Relaxed structures: Pm-3m BaSnO3(100) on Pm-3m Mg3NF3(100)

1 cell of BaSnO3(100) on 1 of Mg3NF3(100), with [001] along [010]; the film is strained by +1.4% and +1.4% in the plane and −0.6% along its normal. The learned potential PET-MAD placed the film on the substrate, for up to three pairs of terminations. DFT then relaxed up to 6 Å on each side of the interface, with the rest of the substrate held and the rest of the film rigid, and the same atoms of each slab alone.

The interface (5 Ba, 15 F, 15 Mg, 5 N, 15 O and 5 Sn atoms), relaxed in r2SCAN+rVV10:
60
Lattice="4.1812 0 0 0 4.1812 0 0 0 53.76" pbc="T T F"
F 4.176 2.088 7.191
F 2.084 4.179 7.19
Mg 2.087 2.087 7.26
N 2.087 2.088 9.313
Mg 4.178 2.087 9.288
Mg 2.085 4.179 9.286
F 4.178 4.179 9.325
Mg 2.089 2.089 11.404
F 4.179 2.089 11.405
F 2.087 4.18 11.405
F 0 0 13.5
Mg 2.091 0 13.5
Mg 0 2.091 13.5
N 2.091 2.091 13.5
F 2.091 0 15.591
F 0 2.091 15.591
Mg 2.091 2.091 15.591
F 0 0 17.682
Mg 2.091 0 17.682
Mg 0 2.091 17.682
N 2.091 2.091 17.682
F 2.091 0 19.772
F 0 2.091 19.772
Mg 2.091 2.091 19.772
F 0.001 0.001 21.872
Mg 2.091 0 21.873
Mg 0.001 2.091 21.873
N 2.091 2.091 21.872
F 2.091 0.001 23.974
F 0.001 2.092 23.974
Mg 2.092 2.092 23.962
F 0.001 0.002 25.932
Mg 2.092 0.001 26.098
Mg 0.001 2.092 26.098
N 2.092 2.092 26.061
O 2.092 0.002 28.159
O 0 2.092 28.159
Sn 2.091 2.092 28.199
Ba 0 0.003 30.174
O 2.092 2.093 30.216
O 2.092 0.003 32.245
O 0.002 2.093 32.245
Sn 2.092 2.093 32.255
Ba 0.001 0.003 34.291
O 2.092 2.094 34.291
O 2.092 0.003 36.341
O 0.001 2.094 36.341
Sn 2.092 2.094 36.341
Ba 0.001 0.003 38.391
O 2.092 2.094 38.391
O 2.092 0.003 40.44
O 0.001 2.094 40.44
Sn 2.092 2.094 40.44
Ba 4.18 0 42.454
O 2.091 2.094 42.488
O 2.093 0.002 44.519
O 0.002 2.092 44.52
Sn 2.091 2.092 44.543
Ba 0.003 0.002 46.42
O 2.088 2.092 46.567

The strained slab of Pm-3m BaSnO3(100) alone (5 Ba, 15 O and 5 Sn atoms), relaxed in r2SCAN+rVV10:
25
Lattice="4.1812 0 0 0 4.1812 0 0 0 32" pbc="T T F"
O 2.096 0.007 6.824
O 0.005 2.098 6.824
Sn 2.095 2.098 6.823
Ba 0.004 0.007 8.784
O 2.096 2.098 8.829
O 2.096 0.008 10.868
O 0.005 2.098 10.868
Sn 2.096 2.098 10.876
Ba 0.005 0.008 12.913
O 2.096 2.099 12.913
O 2.096 0.008 14.963
O 0.005 2.099 14.963
Sn 2.096 2.099 14.963
Ba 0.005 0.008 17.012
O 2.096 2.099 17.012
O 2.096 0.008 19.062
O 0.005 2.099 19.062
Sn 2.096 2.099 19.062
Ba 0.002 0.005 21.076
O 2.095 2.099 21.11
O 2.096 0.007 23.141
O 0.005 2.097 23.141
Sn 2.095 2.097 23.165
Ba 0.006 0.007 25.042
O 2.092 2.097 25.189

The interface (5 Ba, 15 F, 15 Mg, 5 N, 15 O and 5 Sn atoms), relaxed in r2SCAN+rVV10:
60
Lattice="4.1812 0 0 0 4.1812 0 0 0 53.76" pbc="T T F"
F 4.177 4.178 7.152
N 2.085 2.088 7.401
Mg 4.176 2.087 7.362
Mg 2.086 4.178 7.363
Mg 2.087 2.088 9.493
F 4.178 2.087 9.499
F 2.086 4.179 9.5
F 0 0 11.606
N 2.09 2.09 11.602
Mg 4.18 2.089 11.595
Mg 2.091 4.18 11.594
F 2.091 0 13.697
F 0 2.091 13.697
Mg 2.091 2.091 13.697
F 0 0 15.787
Mg 2.091 0 15.787
Mg 0 2.091 15.787
N 2.091 2.091 15.787
F 2.091 0 17.878
F 0 2.091 17.878
Mg 2.091 2.091 17.878
F 0 0 19.968
Mg 2.091 0 19.968
Mg 0 2.091 19.968
N 2.091 2.091 19.968
F 2.091 0.001 22.069
F 0 2.091 22.069
Mg 2.091 2.091 22.07
F 0 0.001 24.186
Mg 2.091 0.001 24.17
Mg 0 2.092 24.17
N 2.091 2.092 24.17
F 2.091 0.002 26.255
F 0.001 2.092 26.255
Mg 2.091 2.093 26.287
O 2.092 2.093 28.241
Ba 0.002 0.003 28.304
O 2.093 0.003 30.271
O 0.002 2.094 30.271
Sn 2.093 2.094 30.26
Ba 0.002 0.004 32.322
O 2.093 2.094 32.31
O 2.093 0.004 34.351
O 0.003 2.095 34.351
Sn 2.093 2.095 34.351
Ba 0.003 0.004 36.4
O 2.093 2.095 36.4
O 2.093 0.004 38.45
O 0.003 2.095 38.45
Sn 2.093 2.095 38.45
Ba 0.003 0.004 40.499
O 2.093 2.095 40.499
O 2.096 0.004 42.542
O 0.004 2.093 42.543
Sn 2.094 2.094 42.539
Ba 0.001 0.001 44.639
O 2.093 2.094 44.583
O 2.096 0.002 46.596
O 0.001 2.092 46.596
Sn 2.091 2.093 46.594

The strained slab of Pm-3m BaSnO3(100) alone (5 Ba, 15 O and 5 Sn atoms), relaxed in r2SCAN+rVV10:
25
Lattice="4.1812 0 0 0 4.1812 0 0 0 32" pbc="T T F"
O 2.098 2.1 6.816
Ba 0.003 0.008 6.971
Sn 2.096 2.099 8.837
O 2.096 0.009 8.87
O 0.006 2.099 8.87
Ba 0.005 0.009 10.924
O 2.097 2.1 10.899
O 2.097 0.01 12.941
O 0.006 2.1 12.941
Sn 2.097 2.1 12.941
Ba 0.006 0.01 14.99
O 2.097 2.1 14.99
O 2.097 0.01 17.04
O 0.006 2.1 17.04
Sn 2.097 2.1 17.04
Ba 0.006 0.01 19.089
O 2.097 2.1 19.089
O 2.1 0.01 21.132
O 0.007 2.099 21.133
Sn 2.098 2.1 21.129
Ba 0.005 0.006 23.229
O 2.096 2.099 23.173
O 2.1 0.007 25.187
O 0.005 2.098 25.186
Sn 2.095 2.099 25.184
